Relaxed structures from a DFT study of AlMe3 adsorbed on hydroxylated tetragonal SrTiO3(001), SrO-ended, with 3.3 OH that bridge two Sr and 3.3 lattice OH per nm²

They can include metastable forms and reference structures, such as a clean host or a free molecule. Learned potentials proposed many of the starting structures, and made any amorphous part.

A slab (AlC3H25O64Sr24Ti16), relaxed in r2SCAN+rVV10 with the first 52 atoms held:
133
Lattice="11.0046 0 0 0 11.0046 0 0 0 34" pbc="T T F"
H 7.202 3.811 5.001
H 1.052 4.454 5.002
H 1.699 9.312 5
H 6.559 9.95 5.001
O 7.132 3.881 5.954
O 1.125 4.382 5.954
O 1.627 9.383 5.953
O 6.628 9.88 5.954
H 8.071 2.937 6.75
H 2.567 8.441 6.75
H 5.689 10.823 6.749
H 0.185 5.322 6.752
O 5.189 0.32 7.47
O 8.568 2.433 7.471
O 10.689 5.822 7.472
O 3.065 7.939 7.47
Sr 2.659 0.046 7.571
O 10.838 0.168 7.592
O 2.918 2.586 7.591
Sr 0.096 2.71 7.569
Sr 5.461 2.849 7.569
Sr 2.797 5.41 7.571
Sr 8.16 5.549 7.572
O 5.336 5.67 7.591
O 8.421 8.091 7.593
Sr 5.598 8.211 7.57
Sr 10.963 8.352 7.569
Sr 8.299 10.91 7.571
O 6.912 4.096 9.231
O 1.341 4.164 9.23
O 1.41 9.598 9.231
O 6.843 9.667 9.232
Ti 10.989 0.018 9.427
O 6.875 1.38 9.446
Ti 2.769 2.735 9.428
O 9.629 4.127 9.438
Ti 5.487 5.519 9.428
O 1.373 6.882 9.445
Ti 8.273 8.237 9.431
O 4.128 9.629 9.438
Ti 5.491 0.014 9.511
O 1.373 1.379 9.488
Ti 8.268 2.739 9.513
O 4.128 4.127 9.488
Ti 10.993 5.516 9.513
O 6.875 6.882 9.488
Ti 2.765 8.243 9.513
O 9.63 9.63 9.49
O 4.135 1.363 9.721
O 9.615 1.387 9.721
O 4.112 6.889 9.72
O 9.636 6.866 9.723
Sr 2.708 0.043 11.444
Sr 0.056 2.714 11.431
Sr 5.471 2.805 11.431
O 2.598 2.897 11.427
O 8.123 2.933 11.407
O 0.118 5.36 11.421
Sr 2.782 5.44 11.443
O 5.665 5.369 11.434
Sr 8.21 5.524 11.445
Sr 5.514 8.217 11.425
Sr 10.988 8.295 11.448
O 2.647 8.449 11.437
O 0.144 10.832 11.432
O 5.616 10.819 11.43
Sr 8.288 10.982 11.43
O 8.101 8.388 11.477
O 9.647 1.409 13.148
O 4.187 1.395 13.157
O 4.158 6.949 13.155
O 9.635 6.918 13.242
O 6.944 1.361 13.277
Ti 8.245 2.73 13.327
O 4.09 4.151 13.344
O 1.391 6.859 13.305
Ti 0.002 0.01 13.444
O 1.403 1.354 13.352
Ti 2.78 2.695 13.443
O 9.604 4.167 13.374
Ti 5.462 5.506 13.441
Ti 10.973 5.475 13.355
O 6.915 6.852 13.445
Ti 2.707 8.203 13.372
Ti 8.219 8.258 13.359
O 9.591 9.64 13.417
Ti 5.481 10.999 13.373
O 1.317 4.139 13.624
O 6.887 4.078 13.621
O 1.386 9.573 13.632
O 6.835 9.602 13.568
O 4.113 9.701 13.601
Sr 8.283 11.002 15.196
O 10.871 0.191 15.266
O 5.718 0.413 15.348
O 8.568 2.49 15.349
O 2.928 2.571 15.281
Sr 0.088 2.684 15.3
Sr 5.466 2.88 15.326
Sr 2.745 5.33 15.345
Sr 8.159 5.531 15.308
O 5.27 5.604 15.264
O 10.733 5.781 15.348
Sr 5.409 8.159 15.317
Sr 10.919 8.307 15.313
O 2.89 7.824 15.357
O 8.301 8.221 15.488
Sr 2.627 10.954 15.453
H 8.066 2.951 16.103
H 0.184 5.274 16.104
H 2.455 8.366 16.101
H 5.279 10.848 16.081
O 7.145 3.863 16.901
O 1.052 4.326 16.931
O 1.472 9.261 16.906
O 4.455 9.914 16.857
Al 8.197 8.267 17.283
H 6.263 6.359 17.459
H 7.369 10.812 17.715
H 1.714 9.191 17.83
H 4.57 9.958 17.808
H 9.154 10.74 17.755
H 7.231 3.859 17.855
H 0.92 4.486 17.867
H 9.683 6.146 17.899
C 6.535 7.32 17.915
H 10.759 7.534 17.903
C 8.232 10.17 17.946
H 5.614 7.916 17.978
C 9.721 7.229 18.077
H 6.776 7.079 18.958
H 8.203 10.066 19.038
H 9.577 7.347 19.16

A slab (AlC3H25O64Sr24Ti16), relaxed in r2SCAN+rVV10 with the first 52 atoms held:
133
Lattice="11.0046 0 0 0 11.0046 0 0 0 34" pbc="T T F"
H 7.202 3.811 5.001
H 1.052 4.454 5.002
H 1.699 9.312 5
H 6.559 9.95 5.001
O 7.132 3.881 5.954
O 1.125 4.382 5.954
O 1.627 9.383 5.953
O 6.628 9.88 5.954
H 8.071 2.937 6.75
H 2.567 8.441 6.75
H 5.689 10.823 6.749
H 0.185 5.322 6.752
O 5.189 0.32 7.47
O 8.568 2.433 7.471
O 10.689 5.822 7.472
O 3.065 7.939 7.47
Sr 2.659 0.046 7.571
O 10.838 0.168 7.592
O 2.918 2.586 7.591
Sr 0.096 2.71 7.569
Sr 5.461 2.849 7.569
Sr 2.797 5.41 7.571
Sr 8.16 5.549 7.572
O 5.336 5.67 7.591
O 8.421 8.091 7.593
Sr 5.598 8.211 7.57
Sr 10.963 8.352 7.569
Sr 8.299 10.91 7.571
O 6.912 4.096 9.231
O 1.341 4.164 9.23
O 1.41 9.598 9.231
O 6.843 9.667 9.232
Ti 10.989 0.018 9.427
O 6.875 1.38 9.446
Ti 2.769 2.735 9.428
O 9.629 4.127 9.438
Ti 5.487 5.519 9.428
O 1.373 6.882 9.445
Ti 8.273 8.237 9.431
O 4.128 9.629 9.438
Ti 5.491 0.014 9.511
O 1.373 1.379 9.488
Ti 8.268 2.739 9.513
O 4.128 4.127 9.488
Ti 10.993 5.516 9.513
O 6.875 6.882 9.488
Ti 2.765 8.243 9.513
O 9.63 9.63 9.49
O 4.135 1.363 9.721
O 9.615 1.387 9.721
O 4.112 6.889 9.72
O 9.636 6.866 9.723
Sr 2.699 0.031 11.435
Sr 0.051 2.713 11.44
Sr 5.455 2.796 11.426
O 2.595 2.91 11.424
O 8.097 2.904 11.445
O 0.143 5.344 11.425
O 5.665 5.345 11.443
Sr 2.785 5.455 11.431
Sr 8.211 5.551 11.434
Sr 5.553 8.218 11.437
Sr 10.975 8.308 11.437
O 2.597 8.402 11.421
O 8.094 8.41 11.434
O 0.139 10.862 11.435
O 5.673 10.864 11.428
Sr 8.296 10.955 11.44
O 4.149 1.372 13.141
O 4.119 6.879 13.135
O 9.64 6.867 13.146
O 9.604 1.403 13.202
O 1.371 1.372 13.349
Ti 8.254 2.758 13.343
Ti 0.008 5.527 13.35
O 4.122 9.629 13.35
Ti 5.48 10.986 13.349
Ti 10.999 0.014 13.439
Ti 2.751 2.733 13.426
O 4.126 4.124 13.38
O 9.619 4.135 13.443
Ti 5.497 5.517 13.428
O 1.387 6.875 13.39
O 6.882 6.874 13.393
Ti 2.783 8.235 13.351
Ti 8.27 8.25 13.439
O 9.628 9.639 13.372
O 6.877 1.377 13.469
O 6.9 4.102 13.644
O 1.338 4.153 13.619
O 1.406 9.592 13.627
O 6.844 9.658 13.638
Sr 5.395 2.705 15.197
Sr 2.62 0.026 15.328
O 10.865 0.174 15.279
O 2.886 2.559 15.258
Sr 0.093 2.723 15.323
Sr 2.807 5.413 15.307
Sr 8.273 5.575 15.266
O 5.317 5.674 15.298
O 8.438 8.096 15.271
Sr 10.963 8.356 15.317
Sr 8.329 10.952 15.291
O 5.126 0.225 15.372
O 10.759 5.83 15.361
O 3.096 7.961 15.365
Sr 5.66 8.215 15.414
O 8.523 2.521 15.477
H 7.976 3.001 16.124
H 0.261 5.304 16.085
H 2.581 8.433 16.102
H 5.692 10.822 16.119
H 6.058 4.816 16.377
O 6.666 4.155 16.845
O 1.166 4.411 16.872
O 1.636 9.332 16.907
O 6.708 10.033 16.884
H 7.158 7.359 17.527
H 9.676 5.435 17.745
H 0.911 4.496 17.793
H 6.651 9.931 17.835
H 5.494 6.838 17.94
H 1.707 9.252 17.859
H 9.492 3.733 18.172
C 6.55 6.786 18.245
C 9.144 4.747 18.417
Al 7.139 4.87 18.466
H 6.626 7.35 19.182
H 9.548 4.966 19.413
H 6.567 2.804 19.917
H 5.189 3.893 19.866
C 6.283 3.863 19.928
H 6.548 4.241 20.921

A slab (H16O64Sr24Ti16), relaxed in r2SCAN+rVV10 with the first 52 atoms held:
120
Lattice="11.0046 0 0 0 11.0046 0 0 0 30" pbc="T T F"
H 7.202 3.811 5.001
H 1.052 4.454 5.002
H 1.699 9.312 5
H 6.559 9.95 5.001
O 7.132 3.881 5.954
O 1.125 4.382 5.954
O 1.627 9.383 5.953
O 6.628 9.88 5.954
H 8.071 2.937 6.75
H 2.567 8.441 6.75
H 5.689 10.823 6.749
H 0.185 5.322 6.752
O 5.189 0.32 7.47
O 8.568 2.433 7.471
O 10.689 5.822 7.472
O 3.065 7.939 7.47
Sr 2.659 0.046 7.571
O 10.838 0.168 7.592
O 2.918 2.586 7.591
Sr 0.096 2.71 7.569
Sr 5.461 2.849 7.569
Sr 2.797 5.41 7.571
Sr 8.16 5.549 7.572
O 5.336 5.67 7.591
O 8.421 8.091 7.593
Sr 5.598 8.211 7.57
Sr 10.963 8.352 7.569
Sr 8.299 10.91 7.571
O 6.912 4.096 9.231
O 1.341 4.164 9.23
O 1.41 9.598 9.231
O 6.843 9.667 9.232
Ti 10.989 0.018 9.427
O 6.875 1.38 9.446
Ti 2.769 2.735 9.428
O 9.629 4.127 9.438
Ti 5.487 5.519 9.428
O 1.373 6.882 9.445
Ti 8.273 8.237 9.431
O 4.128 9.629 9.438
Ti 5.491 0.014 9.511
O 1.373 1.379 9.488
Ti 8.268 2.739 9.513
O 4.128 4.127 9.488
Ti 10.993 5.516 9.513
O 6.875 6.882 9.488
Ti 2.765 8.243 9.513
O 9.63 9.63 9.49
O 4.135 1.363 9.721
O 9.615 1.387 9.721
O 4.112 6.889 9.72
O 9.636 6.866 9.723
Sr 2.712 0.049 11.443
Sr 0.06 2.708 11.431
Sr 5.466 2.805 11.43
O 2.603 2.896 11.439
O 8.126 2.94 11.416
O 0.124 5.341 11.433
Sr 2.788 5.437 11.442
O 5.646 5.35 11.434
Sr 8.204 5.552 11.436
Sr 5.555 8.215 11.417
Sr 10.957 8.303 11.44
O 2.636 8.45 11.442
O 8.114 8.388 11.433
O 0.16 10.848 11.435
O 5.6 10.831 11.428
Sr 8.288 10.948 11.425
O 4.19 1.4 13.168
O 9.642 1.409 13.159
O 9.651 6.9 13.215
O 4.159 6.953 13.154
O 6.936 1.36 13.297
Ti 8.251 2.738 13.321
O 1.395 6.852 13.322
Ti 0.004 0.005 13.438
O 1.402 1.354 13.376
O 4.091 4.158 13.381
O 9.608 4.16 13.419
Ti 5.468 5.513 13.435
Ti 10.973 5.486 13.352
O 6.906 6.841 13.375
Ti 2.707 8.205 13.359
Ti 8.229 8.244 13.436
O 9.603 9.651 13.372
Ti 5.485 11.002 13.353
Ti 2.779 2.696 13.466
O 6.823 9.618 13.523
O 6.888 4.079 13.627
O 1.385 9.573 13.646
O 4.108 9.707 13.607
O 1.319 4.138 13.654
Sr 8.277 10.98 15.145
O 10.843 0.165 15.274
O 2.949 2.547 15.298
Sr 0.074 2.675 15.291
Sr 5.489 2.872 15.316
Sr 2.759 5.344 15.335
Sr 8.146 5.574 15.283
O 5.316 5.66 15.275
Sr 5.44 8.188 15.263
O 8.293 8.204 15.327
Sr 10.884 8.341 15.303
O 5.721 0.393 15.385
O 8.545 2.454 15.372
O 10.708 5.825 15.397
O 2.91 7.831 15.357
Sr 2.651 10.924 15.454
H 8.071 2.963 16.103
H 0.168 5.3 16.122
H 2.456 8.346 16.094
H 5.311 10.834 16.119
O 7.164 3.923 16.921
O 1.073 4.312 16.928
O 1.435 9.24 16.943
O 4.518 9.808 16.914
H 1.753 9.144 17.842
H 7.252 3.849 17.872
H 0.998 4.395 17.88
H 4.502 9.864 17.87
